Relaxed structures from a DFT study of Mg on Ga's site at the Ga core of the perfect 60° dislocation in GaAs (F-43m)

They can include metastable forms and reference structures, such as a clean host or a free molecule. Learned potentials proposed many of the starting structures, and made any amorphous part.

The defect in the dipole's cell (As288Ga287Mg, charge +1), relaxed in r2SCAN:
576
Lattice="18.9511 -19.7375 -0.8986 22.6495 19.7375 0.508 0 0 16.0337" pbc="T T T"
As 24.817 -0.433 -0.238
As 22.993 -3.704 -0.005
Ga 18.334 -2.877 -0.011
Ga 25.306 -2.885 0.032
Ga 23.184 -6.169 0.14
As 16.092 -3.75 0.079
As 20.641 -16.859 0.211
Ga 23.021 -16.021 0.206
As 23.191 -13.555 0.237
As 25.613 -10.267 0.232
Ga 20.93 -9.453 0.222
As 20.874 -6.991 0.159
As 27.972 -6.9 0.216
Ga 16.271 -6.191 0.22
As 30.409 -3.449 0.159
Ga 16.112 -16.043 0.268
As 16.273 -13.586 0.33
Ga 25.557 -12.756 0.252
Ga 18.577 -12.743 0.266
As 18.624 -10.286 0.267
Ga 27.961 -9.416 0.273
Ga 30.331 -5.962 0.259
Ga 14.073 -9.48 0.386
As 14.013 -7.057 0.388
Ga 11.645 -3.012 0.409
As 11.136 -0.64 0.382
As 11.789 -10.288 0.515
Ga 32.869 -2.779 0.462
Ga 9.478 -6.366 0.621
As 7.165 -7.048 0.728
As 9.472 -3.984 0.749
As 40.423 -0.436 0.666
As 33.487 -0.342 0.739
Ga 35.888 0.429 0.697
As 36.452 2.856 0.84
Ga 5.173 -2.851 0.879
Ga 1.191 0.442 1.048
Ga 32.148 3.973 1.01
Ga 34.448 7.044 0.963
As 5.707 -0.435 1.074
Ga 8.131 0.339 1.068
As 8.82 2.749 1.139
As 29.911 3.132 1.144
As 32.136 6.361 1.067
Ga 27.563 7.077 1.245
Ga 29.817 10.282 1.167
Ga 11.357 3.459 1.267
As 11.316 6.007 1.252
Ga 13.653 6.926 1.33
As 13.661 9.443 1.279
As 27.523 9.499 1.262
Ga 25.334 13.592 1.342
Ga 25.443 3.751 1.42
As 18.406 6.15 1.411
As 25.31 6.196 1.358
Ga 20.712 6.98 1.406
As 20.671 9.443 1.379
Ga 16.004 10.27 1.351
Ga 22.973 10.283 1.353
As 23.032 12.741 1.382
As 16.07 12.757 1.358
Ga 18.426 13.555 1.397
As 25.509 16.044 1.424
As 14.443 -0.537 1.545
As 16.253 2.835 1.465
As 23.208 2.858 1.508
Ga 18.558 3.684 1.495
As 18.629 16.02 1.461
Ga 20.996 16.862 1.467
As 21.361 -0.439 1.749
As 28.2 -0.295 1.73
Ga 16.677 0.388 1.668
Ga 23.626 0.415 1.727
As 19.511 -3.713 2.017
Ga 21.794 -2.883 1.98
As 26.546 -3.648 2.052
Ga 14.929 -2.921 2.065
Ga 30.211 0.912 2.06
Ga 19.527 -16.026 2.222
Ga 22.037 -12.736 2.241
As 22.09 -10.273 2.229
Ga 24.42 -9.456 2.225
As 17.42 -7.012 2.225
As 24.382 -6.989 2.16
Ga 19.702 -6.17 2.155
Ga 26.694 -6.103 2.181
Mg 28.999 -2.755 2.192
As 17.192 -16.888 2.261
As 19.706 -13.567 2.265
Ga 15.177 -12.736 2.347
As 29.123 -10.309 2.294
Ga 17.485 -9.461 2.276
As 31.484 -6.883 2.313
As 15.2 -10.299 2.377
Ga 12.874 -6.263 2.409
As 12.745 -3.851 2.394
Ga 10.642 -9.521 2.541
Ga 33.858 -6.119 2.457
As 34.015 -3.636 2.508
As 10.616 -7.123 2.599
Ga 36.44 -2.873 2.568
As 36.961 -0.437 2.689
Ga 39.338 0.414 2.677
Ga 6.077 -6.204 2.755
Ga 8.463 -3.087 2.793
Ga 32.525 0.702 2.78
As 6.162 -3.774 2.86
Ga 35.45 3.776 2.862
As 35.536 6.202 2.947
As 2.269 -0.411 3.048
As 33.162 3.06 2.982
As 9.046 -0.721 3.095
Ga 4.645 0.442 3.076
As 5.202 2.868 3.108
Ga 7.651 3.629 3.137
Ga 30.998 7.114 3.093
As 30.966 9.516 3.15
Ga 28.761 3.904 3.168
As 7.761 6.119 3.162
As 28.717 6.313 3.233
Ga 10.141 6.902 3.235
As 12.667 2.71 3.31
Ga 12.494 10.332 3.261
Ga 26.394 10.308 3.281
As 26.429 12.744 3.331
Ga 13.146 0.244 3.429
As 26.585 2.938 3.439
Ga 14.989 3.638 3.425
As 14.88 6.122 3.357
As 21.881 6.159 3.416
Ga 17.207 6.965 3.401
Ga 24.159 7.011 3.366
As 17.182 9.442 3.365
As 24.112 9.46 3.351
Ga 19.509 10.263 3.382
As 19.576 12.729 3.4
Ga 21.902 13.566 3.395
Ga 24.435 16.892 3.441
As 19.766 2.856 3.525
Ga 22.043 3.701 3.498
As 22.104 16.025 3.462
As 17.896 -0.443 3.719
Ga 20.163 0.408 3.714
Ga 27.031 0.52 3.7
As 24.816 -0.435 3.777
As 22.989 -3.706 4.029
Ga 18.334 -2.877 3.999
Ga 25.3 -2.89 3.994
Ga 23.184 -6.171 4.145
As 16.092 -3.75 4.089
As 20.641 -16.859 4.219
Ga 23.021 -16.021 4.215
As 23.191 -13.555 4.245
As 25.614 -10.267 4.238
Ga 20.929 -9.453 4.23
As 20.873 -6.991 4.17
As 27.975 -6.9 4.205
Ga 16.27 -6.193 4.229
Ga 16.112 -16.043 4.276
As 16.273 -13.586 4.338
Ga 25.557 -12.756 4.26
Ga 18.577 -12.743 4.275
As 18.623 -10.286 4.277
Ga 27.962 -9.416 4.276
Ga 30.345 -5.991 4.32
As 30.457 -3.481 4.284
Ga 14.07 -9.483 4.394
As 14.012 -7.059 4.397
Ga 11.645 -3.012 4.417
As 11.136 -0.64 4.39
As 11.786 -10.293 4.523
Ga 32.893 -2.785 4.55
Ga 9.477 -6.366 4.63
As 7.165 -7.048 4.736
As 40.423 -0.435 4.674
As 33.488 -0.337 4.743
Ga 35.889 0.43 4.701
As 9.472 -3.984 4.757
As 36.452 2.856 4.849
Ga 5.173 -2.851 4.887
Ga 32.137 3.959 5.012
Ga 34.443 7.038 4.971
As 5.707 -0.435 5.082
Ga 8.131 0.339 5.076
Ga 1.191 0.442 5.056
As 8.82 2.749 5.147
As 32.13 6.349 5.073
As 29.898 3.106 5.156
Ga 29.816 10.281 5.175
Ga 11.356 3.459 5.274
As 11.315 6.007 5.259
Ga 13.653 6.926 5.337
Ga 27.563 7.076 5.254
As 13.66 9.443 5.286
As 27.523 9.498 5.27
Ga 25.334 13.592 5.35
Ga 25.443 3.755 5.434
As 18.405 6.15 5.419
As 25.309 6.198 5.37
Ga 20.711 6.98 5.415
As 20.671 9.443 5.387
Ga 16.004 10.27 5.36
Ga 22.973 10.283 5.362
As 23.031 12.741 5.391
As 16.071 12.756 5.365
Ga 18.427 13.556 5.407
As 25.509 16.045 5.431
As 16.252 2.835 5.473
As 23.209 2.859 5.519
Ga 18.557 3.685 5.504
As 18.627 16.021 5.467
Ga 20.995 16.863 5.474
As 14.443 -0.537 5.554
Ga 16.677 0.388 5.677
Ga 23.625 0.416 5.735
As 21.361 -0.438 5.761
As 28.274 -0.382 5.756
As 19.506 -3.714 6.031
Ga 21.786 -2.882 5.997
As 26.622 -3.653 6.055
Ga 14.929 -2.921 6.074
Ga 29.004 -2.804 6.14
Ga 30.259 0.888 6.066
Ga 19.53 -16.023 6.23
Ga 22.041 -12.731 6.249
As 22.097 -10.265 6.237
Ga 24.43 -9.447 6.23
As 17.421 -7.012 6.235
As 24.397 -6.972 6.165
Ga 19.702 -6.171 6.165
Ga 26.732 -6.13 6.186
As 17.195 -16.886 6.269
As 19.71 -13.564 6.273
As 29.122 -10.315 6.301
Ga 17.485 -9.461 6.285
As 31.498 -6.918 6.34
Ga 15.179 -12.733 6.355
As 15.2 -10.297 6.385
Ga 12.873 -6.264 6.417
As 12.745 -3.852 6.403
Ga 10.64 -9.523 6.549
Ga 33.87 -6.135 6.474
As 34.059 -3.652 6.541
As 10.615 -7.124 6.608
Ga 36.47 -2.872 6.589
As 36.966 -0.434 6.695
Ga 39.342 0.416 6.686
Ga 6.077 -6.205 6.763
Ga 8.463 -3.087 6.801
Ga 32.562 0.716 6.789
As 6.163 -3.774 6.867
Ga 35.454 3.782 6.869
As 33.165 3.075 6.991
As 35.538 6.206 6.956
As 9.045 -0.721 7.103
As 2.269 -0.411 7.056
Ga 4.645 0.442 7.084
As 5.201 2.868 7.116
Ga 7.651 3.627 7.145
Ga 30.997 7.111 7.1
Ga 28.763 3.9 7.178
As 7.76 6.117 7.17
As 28.716 6.308 7.24
Ga 10.14 6.898 7.242
As 30.966 9.513 7.157
As 12.666 2.709 7.318
Ga 12.499 10.305 7.28
Ga 26.394 10.307 7.289
As 26.429 12.744 7.338
Ga 13.145 0.243 7.436
As 26.599 2.905 7.433
Ga 14.988 3.638 7.433
As 14.879 6.121 7.365
As 21.882 6.158 7.425
Ga 17.206 6.964 7.409
Ga 24.159 7.01 7.377
As 17.183 9.44 7.373
As 24.112 9.46 7.36
Ga 19.51 10.262 7.391
As 19.578 12.729 7.408
Ga 21.903 13.567 7.403
Ga 24.435 16.893 7.449
As 19.765 2.856 7.534
Ga 22.043 3.7 7.507
As 22.103 16.026 7.47
As 17.897 -0.443 7.729
Ga 20.163 0.409 7.724
Ga 27.058 0.48 7.716
As 24.828 -0.437 7.782
As 23.023 -3.704 8.023
Ga 18.332 -2.877 8.012
Ga 25.343 -2.877 8.018
As 16.091 -3.75 8.099
As 20.641 -16.858 8.228
Ga 23.022 -16.021 8.223
As 25.612 -10.27 8.247
Ga 20.933 -9.45 8.238
As 20.879 -6.988 8.177
As 27.966 -6.919 8.222
Ga 16.27 -6.192 8.238
Ga 23.191 -6.169 8.153
As 30.348 -3.445 8.234
Ga 16.115 -16.04 8.284
As 16.275 -13.584 8.346
As 23.19 -13.555 8.253
Ga 25.556 -12.759 8.268
Ga 18.579 -12.741 8.283
As 18.627 -10.283 8.285
Ga 27.961 -9.435 8.287
Ga 30.314 -6.001 8.298
Ga 14.07 -9.483 8.403
As 14.012 -7.059 8.405
Ga 11.643 -3.013 8.425
As 11.135 -0.64 8.398
As 11.786 -10.292 8.532
Ga 32.885 -2.754 8.518
Ga 9.477 -6.367 8.638
As 7.164 -7.049 8.744
As 40.425 -0.434 8.683
Ga 35.904 0.435 8.711
As 9.47 -3.985 8.765
As 33.497 -0.325 8.755
Ga 5.175 -2.851 8.895
As 36.454 2.862 8.856
Ga 32.137 3.963 9.025
Ga 34.443 7.039 8.98
As 5.707 -0.435 9.091
Ga 8.13 0.338 9.085
Ga 1.193 0.443 9.065
As 32.13 6.352 9.083
As 8.819 2.748 9.155
As 29.899 3.108 9.169
Ga 29.816 10.28 9.183
Ga 11.355 3.457 9.283
As 11.315 6.004 9.268
Ga 13.655 6.917 9.349
Ga 27.562 7.074 9.261
As 13.666 9.431 9.302
As 27.523 9.495 9.277
Ga 25.454 3.733 9.433
As 18.405 6.149 9.427
As 25.314 6.183 9.373
Ga 20.711 6.979 9.423
As 20.672 9.442 9.394
Ga 16.008 10.262 9.372
Ga 22.973 10.285 9.369
As 16.078 12.748 9.381
As 23.033 12.742 9.398
Ga 18.433 13.552 9.418
Ga 25.335 13.592 9.358
As 25.511 16.045 9.438
As 16.251 2.834 9.48
As 23.213 2.855 9.525
Ga 18.555 3.684 9.512
As 18.642 16.017 9.485
Ga 21.006 16.863 9.487
As 14.441 -0.537 9.561
Ga 16.675 0.388 9.684
Ga 23.634 0.412 9.749
As 21.368 -0.44 9.766
As 28.274 -0.367 9.788
As 19.521 -3.712 10.035
Ga 21.807 -2.882 9.999
As 26.612 -3.656 10.081
Ga 14.925 -2.921 10.082
Ga 30.266 0.896 10.082
Ga 19.531 -16.022 10.238
As 22.097 -10.264 10.246
Ga 24.431 -9.448 10.241
As 17.424 -7.01 10.242
As 24.396 -6.972 10.177
Ga 19.706 -6.169 10.172
Ga 26.729 -6.136 10.204
Ga 28.964 -2.78 10.153
As 17.195 -16.885 10.277
As 19.71 -13.563 10.281
Ga 22.041 -12.73 10.258
As 29.122 -10.317 10.313
Ga 17.487 -9.459 10.293
As 31.486 -6.895 10.334
Ga 15.18 -12.732 10.363
As 15.202 -10.296 10.393
Ga 12.872 -6.264 10.425
As 12.742 -3.852 10.411
Ga 33.863 -6.13 10.475
As 34.027 -3.644 10.529
Ga 10.64 -9.522 10.558
As 10.614 -7.123 10.616
Ga 36.458 -2.87 10.588
As 36.967 -0.434 10.706
Ga 39.345 0.417 10.695
Ga 6.077 -6.205 10.771
Ga 8.463 -3.088 10.81
Ga 32.567 0.72 10.805
As 6.162 -3.774 10.876
Ga 35.458 3.784 10.879
As 33.168 3.079 11.001
As 35.539 6.208 10.964
As 9.045 -0.721 11.112
As 2.27 -0.41 11.065
Ga 4.646 0.442 11.093
As 5.201 2.868 11.125
Ga 30.996 7.113 11.109
Ga 7.651 3.627 11.154
Ga 28.762 3.902 11.19
As 7.76 6.117 11.179
As 28.716 6.311 11.249
As 30.965 9.515 11.166
As 12.666 2.709 11.327
Ga 10.141 6.895 11.252
Ga 12.494 10.314 11.281
Ga 26.394 10.308 11.296
As 26.429 12.744 11.346
Ga 13.145 0.243 11.445
As 26.599 2.907 11.446
Ga 14.989 3.634 11.443
As 14.882 6.115 11.375
As 21.882 6.156 11.431
Ga 17.208 6.96 11.418
Ga 24.16 7.008 11.377
As 17.187 9.435 11.383
As 24.113 9.459 11.365
Ga 19.513 10.259 11.399
As 19.583 12.725 11.418
Ga 21.907 13.565 11.412
As 19.765 2.855 11.539
Ga 22.043 3.698 11.513
As 22.113 16.024 11.479
Ga 24.442 16.893 11.458
As 17.895 -0.443 11.733
Ga 20.162 0.408 11.728
As 24.828 -0.436 11.798
Ga 27.058 0.485 11.754
As 23.022 -3.703 12.036
Ga 18.333 -2.877 12.012
As 16.091 -3.75 12.103
Ga 25.342 -2.874 12.052
As 20.641 -16.858 12.237
Ga 23.021 -16.021 12.232
Ga 20.933 -9.45 12.247
As 20.88 -6.987 12.186
As 27.965 -6.917 12.237
Ga 16.27 -6.192 12.244
Ga 23.192 -6.168 12.167
As 30.343 -3.438 12.214
Ga 16.116 -16.04 12.293
As 23.19 -13.555 12.262
Ga 25.556 -12.759 12.277
Ga 18.58 -12.741 12.291
As 18.627 -10.283 12.293
As 25.611 -10.269 12.257
Ga 27.961 -9.433 12.299
Ga 30.312 -5.995 12.307
As 16.276 -13.584 12.355
Ga 14.071 -9.482 12.411
As 14.012 -7.058 12.413
Ga 11.643 -3.012 12.434
As 11.135 -0.64 12.407
As 11.786 -10.291 12.54
Ga 32.883 -2.753 12.526
Ga 9.477 -6.366 12.646
As 40.425 -0.434 12.692
Ga 35.903 0.434 12.722
As 7.164 -7.048 12.753
As 9.47 -3.984 12.774
As 33.497 -0.325 12.768
Ga 5.175 -2.851 12.905
As 36.456 2.861 12.865
Ga 32.138 3.965 13.036
Ga 34.444 7.04 12.989
As 5.707 -0.435 13.1
Ga 8.13 0.338 13.094
Ga 1.193 0.443 13.074
As 32.131 6.354 13.091
As 8.819 2.748 13.164
As 29.9 3.111 13.178
Ga 29.816 10.282 13.192
Ga 11.356 3.457 13.292
As 11.315 6.005 13.278
Ga 27.562 7.079 13.268
As 13.664 9.434 13.302
As 27.523 9.499 13.285
Ga 25.442 3.752 13.434
As 18.407 6.148 13.436
As 25.309 6.196 13.377
Ga 13.654 6.919 13.353
Ga 20.713 6.978 13.431
As 20.673 9.441 13.404
Ga 16.007 10.264 13.375
Ga 22.975 10.281 13.377
As 23.034 12.739 13.408
As 16.076 12.75 13.381
Ga 18.432 13.552 13.422
Ga 25.335 13.591 13.367
As 25.511 16.044 13.45
As 16.253 2.833 13.49
As 23.209 2.856 13.531
Ga 18.558 3.683 13.52
As 18.642 16.017 13.48
Ga 21.006 16.863 13.488
As 14.443 -0.537 13.57
Ga 16.677 0.387 13.692
As 21.358 -0.439 13.77
As 28.264 -0.366 13.815
Ga 23.623 0.412 13.76
As 19.507 -3.714 14.038
Ga 21.787 -2.882 14.002
As 26.621 -3.646 14.105
Ga 14.929 -2.921 14.089
Ga 30.256 0.897 14.095
Ga 19.53 -16.023 14.247
As 17.421 -7.011 14.25
As 24.397 -6.97 14.188
Ga 19.702 -6.17 14.18
Ga 26.73 -6.125 14.221
Ga 28.999 -2.787 14.175
As 17.195 -16.886 14.286
As 19.71 -13.563 14.29
Ga 22.041 -12.73 14.267
As 22.097 -10.264 14.255
As 29.122 -10.313 14.324
Ga 17.486 -9.46 14.301
Ga 24.43 -9.445 14.252
As 31.491 -6.905 14.334
Ga 15.18 -12.733 14.371
As 15.201 -10.296 14.401
Ga 12.874 -6.263 14.434
As 12.745 -3.851 14.419
Ga 33.865 -6.129 14.477
As 34.055 -3.647 14.521
Ga 10.642 -9.521 14.566
As 10.616 -7.122 14.624
Ga 36.467 -2.873 14.586
As 36.966 -0.435 14.717
Ga 39.342 0.416 14.704
Ga 6.077 -6.204 14.78
Ga 8.463 -3.087 14.819
Ga 32.558 0.719 14.818
As 6.163 -3.774 14.886
Ga 35.458 3.783 14.888
As 33.169 3.077 15.009
As 35.539 6.207 14.973
As 9.046 -0.721 15.121
As 2.269 -0.411 15.073
Ga 4.645 0.441 15.101
As 5.201 2.868 15.133
Ga 30.998 7.116 15.118
Ga 7.651 3.627 15.162
Ga 28.762 3.912 15.197
As 7.76 6.117 15.188
As 30.967 9.517 15.175
As 12.667 2.709 15.335
As 28.716 6.319 15.256
Ga 10.14 6.899 15.261
Ga 12.497 10.314 15.282
Ga 26.395 10.307 15.306
As 26.584 2.944 15.442
As 14.88 6.121 15.383
As 21.882 6.158 15.441
Ga 17.208 6.964 15.426
Ga 24.16 7.009 15.389
As 17.183 9.44 15.391
As 24.113 9.459 15.375
Ga 19.51 10.261 15.407
As 19.578 12.728 15.426
As 26.429 12.744 15.356
Ga 21.904 13.565 15.42
Ga 13.146 0.243 15.454
As 19.766 2.855 15.55
Ga 14.989 3.637 15.451
Ga 22.044 3.7 15.521
As 22.104 16.025 15.488
Ga 24.436 16.892 15.466
As 17.896 -0.443 15.743
Ga 20.163 0.407 15.738
Ga 27.027 0.543 15.757
